Relaxed surfaces of KTlLiGaF6 (F-43m)

Miller indices refer to the conventional cell with roughly a = 8.0 Å. A slab's termination, or an adsorbate's site, needn't be the most stable one. Unless it was free, the lattice is the bulk crystal's, which may come from another functional.

A (111) slab (36 F, 6 Ga, 6 K, 6 Li and 6 Tl atoms), relaxed in r2SCAN with the first 22 atoms held:
60
Lattice="5.7128 0 0 0 9.8949 0 0 0 29.5535" pbc="T T F"
Li 0 0 12.445
Li 2.856 4.947 12.445
Tl 0 3.298 13.611
Tl 2.856 8.246 13.611
F 1.506 0.869 13.674
F 4.207 0.869 13.674
F 2.856 3.209 13.674
F 1.35 5.817 13.674
F 4.362 5.817 13.674
F 0 8.156 13.674
Ga 2.856 1.649 14.777
Ga 0 6.597 14.777
K 0 0 15.943
F 2.856 0.09 15.879
F 1.506 2.429 15.879
F 4.207 2.429 15.879
K 2.856 4.947 15.943
F 0 5.037 15.879
F 1.35 7.376 15.879
F 4.362 7.376 15.879
Li 0 3.298 17.109
Li 2.856 8.246 17.109
Li 0 6.617 8.492
Tl 0 0.204 8.808
Tl 2.856 4.677 8.77
F 1.49 7.411 9.026
F 4.223 7.411 9.026
F 1.341 2.573 9.111
F 4.372 2.573 9.111
F 0 4.919 9.052
F 2.856 9.748 9.071
Ga 2.856 8.22 10.097
Ga 0 3.333 10.162
K 2.856 1.592 11.205
F 0 1.728 11.232
F 1.367 4.147 11.214
F 4.346 4.147 11.214
F 2.856 6.658 11.185
F 1.473 8.993 11.202
F 4.24 8.993 11.202
K 0 6.63 11.405
Tl 0 6.58 18.145
F 0 1.544 18.28
F 1.337 9.059 18.306
F 4.375 9.059 18.306
Tl 2.856 1.682 18.406
F 1.49 4.227 18.378
F 4.223 4.227 18.378
F 2.856 6.533 18.408
Ga 0 9.873 19.419
Ga 2.856 4.975 19.514
F 1.329 0.718 20.477
F 4.384 0.718 20.477
K 2.856 8.431 20.511
K 0 3.102 20.565
F 2.856 3.467 20.56
F 1.524 5.783 20.64
F 4.189 5.783 20.64
F 0 8.305 20.568
Li 0 6.596 21.02

A (110) slab (24 F, 4 Ga, 4 K, 4 Li and 4 Tl atoms), relaxed in r2SCAN with the first 16 atoms held:
40
Lattice="5.7128 0 0 0 8.0792 0 0 0 26.8301" pbc="T T F"
Li 2.856 0 11.987
K 0 2.02 11.987
F 2.856 2.13 11.987
Ga 2.856 4.04 11.987
F 2.856 5.949 11.987
Tl 0 6.059 11.987
F 1.506 4.04 13.337
F 4.207 4.04 13.337
F 1.35 0 13.493
F 4.362 0 13.493
Ga 0 0 14.843
F 0 1.91 14.843
Tl 2.856 2.02 14.843
Li 0 4.04 14.843
K 2.856 6.059 14.843
F 0 6.169 14.843
F 1.385 8.074 7.931
F 4.328 8.074 7.931
Tl 2.856 1.91 8.633
K 2.856 6.211 9.148
Ga 0 0 9.154
F 0 1.982 9.219
F 0 6.113 9.19
Li 0 3.957 9.585
F 1.353 0.037 10.529
F 4.36 0.037 10.529
F 1.534 4.042 10.609
F 4.179 4.042 10.609
F 1.323 0.002 16.221
F 4.39 0.002 16.221
F 1.504 4.077 16.301
F 4.209 4.077 16.301
Li 2.856 7.997 17.245
F 2.856 2.073 17.64
F 2.856 6.022 17.611
K 0 2.172 17.682
Ga 2.856 4.04 17.676
Tl 0 5.949 18.198
F 1.472 4.034 18.899
F 4.241 4.034 18.899

A (111) slab (18 F, 3 Ga, 3 K, 3 Li and 3 Tl atoms), relaxed in r2SCAN with the first 10 atoms held:
30
Lattice="5.7128 0 0 -2.8564 4.9475 0 0 0 28.3874" pbc="T T F"
Tl 0 3.298 12.445
F 1.506 0.869 12.508
F 4.207 0.869 12.508
F 2.856 3.209 12.508
Ga 2.856 1.649 13.611
F 2.856 0.09 14.713
F 1.506 2.429 14.713
F 4.207 2.429 14.713
K 0 0 14.777
Li 0 3.298 15.943
Tl 0 0 7.421
F -1.355 2.516 8.003
F 1.355 2.516 8.003
F 0 4.863 8.003
Ga 0 3.298 8.973
K 2.856 1.649 9.93
F 0 1.758 10.207
F -1.334 4.068 10.207
F 1.334 4.068 10.207
Li 0 0 10.941
Tl 2.856 1.649 16.756
F 0 1.568 17.341
F -1.498 4.163 17.341
F 1.498 4.163 17.341
Ga 0 0 18.394
K 0 3.298 19.372
F 1.322 0.763 19.558
F 4.391 0.763 19.558
Li 2.856 1.649 19.595
F 2.856 3.421 19.558

A (331) slab (36 F, 6 Ga, 6 K, 6 Li and 6 Tl atoms), relaxed in r2SCAN with the first 21 atoms held:
60
Lattice="5.7128 0 0 2.8564 12.4508 0 0 0 27.4563" pbc="T T F"
Li 2.856 0.655 11.875
F 1.506 4.897 12.262
F 4.207 4.897 12.262
Tl 2.856 11.14 12.338
F 5.713 11.033 12.363
Ga 5.713 9.174 12.801
F 5.713 7.315 13.24
F 1.35 1.001 13.34
F 4.362 1.001 13.34
K 2.856 7.208 13.265
Li 5.713 5.242 13.728
F 4.362 9.484 14.116
F 7.063 9.484 14.116
F 5.713 3.169 14.217
Tl 2.856 3.277 14.192
Ga 5.713 1.311 14.655
K 5.713 11.796 15.118
F 2.856 11.903 15.093
F 1.506 5.588 15.194
F 4.207 5.588 15.194
Li 2.856 9.83 15.582
F 4.261 11.903 7.972
F 7.165 11.903 7.972
Tl 2.856 1.653 8.174
F 5.713 1.627 8.726
Ga 2.856 12.259 9.108
K 5.713 10.517 9.549
F 1.5 4.326 9.702
F 4.213 4.326 9.702
F 2.856 10.346 9.687
Tl 5.713 6.286 9.86
F 1.346 0.163 10.515
F 4.367 0.163 10.515
Li 2.856 8.566 10.461
F 2.856 6.539 10.592
Ga 2.856 4.596 10.935
K 5.713 2.572 11.139
F 2.856 2.73 11.454
F 4.38 8.81 11.521
F 7.046 8.81 11.521
Tl 5.713 7.948 15.821
F 1.304 1.632 16.038
F 4.408 1.632 16.038
F 2.856 7.712 16.174
Ga 2.856 5.835 16.535
K 5.713 3.964 16.773
Li 2.856 1.772 16.992
F 2.856 3.984 17.012
F 4.361 10.233 17
F 7.065 10.233 17
F 5.713 12.447 17.824
F 1.51 6.119 17.873
F 4.203 6.119 17.873
Tl 5.713 0.045 18.324
Ga 5.713 10.557 18.334
Li 5.713 6.888 18.457
F 5.713 8.643 18.768
K 2.856 8.729 18.769
F 4.33 10.812 19.53
F 7.096 10.812 19.53

A (100) slab (36 F, 6 Ga, 6 K, 6 Li and 6 Tl atoms), relaxed in r2SCAN:
60
Lattice="8.0792 0 0 0 8.0792 0 0 0 27.6788" pbc="T T F"
Tl 2.02 2.02 7.931
F 0.172 4.142 7.897
F 3.868 7.977 7.897
K 2.02 6.059 7.98
F 2.06 0.023 9.746
F 3.949 1.894 9.74
F 0.09 2.145 9.74
F 1.979 4.016 9.746
Ga 8.044 4.074 9.727
Ga 4.075 8.045 9.727
F 6.16 4.094 9.828
F 0.04 6.003 9.808
F 4 6.116 9.808
F 5.959 8.024 9.828
Li 4.216 4.133 10.039
Li 7.903 7.985 10.039
F 0.029 4.041 11.646
F 4.01 8.078 11.646
Tl 6.059 2.02 11.72
K 2.02 2.02 11.796
Tl 2.02 6.059 11.819
K 6.059 6.059 11.807
F 4.066 4.043 11.933
F 8.052 8.076 11.933
F 1.885 0 13.839
Li 4.057 0 13.839
F 6.15 0 13.839
Ga 8.056 0 13.839
F 8.061 1.907 13.832
F 4.058 2.132 13.832
F 2.155 4.04 13.839
Ga 4.063 4.04 13.839
F 5.969 4.04 13.839
Li 8.062 4.04 13.839
F 4.058 5.947 13.847
F 8.061 6.172 13.847
F 8.052 0.004 15.746
F 4.066 4.036 15.746
Tl 2.02 2.02 15.859
K 6.059 2.02 15.872
K 2.02 6.059 15.883
F 4.01 0.001 16.033
F 0.029 4.039 16.033
Tl 6.059 6.059 15.959
Li 7.903 0.094 17.64
Li 4.216 3.946 17.64
F 5.959 0.055 17.851
F 4 1.963 17.871
F 0.04 2.077 17.871
F 6.16 3.985 17.851
F 1.979 4.063 17.933
F 0.09 5.934 17.939
F 3.949 6.185 17.939
F 2.06 8.056 17.933
Ga 4.075 0.034 17.952
Ga 8.044 4.005 17.952
K 2.02 2.02 19.699
Tl 2.02 6.059 19.747
F 3.868 0.103 19.782
F 0.172 3.937 19.782
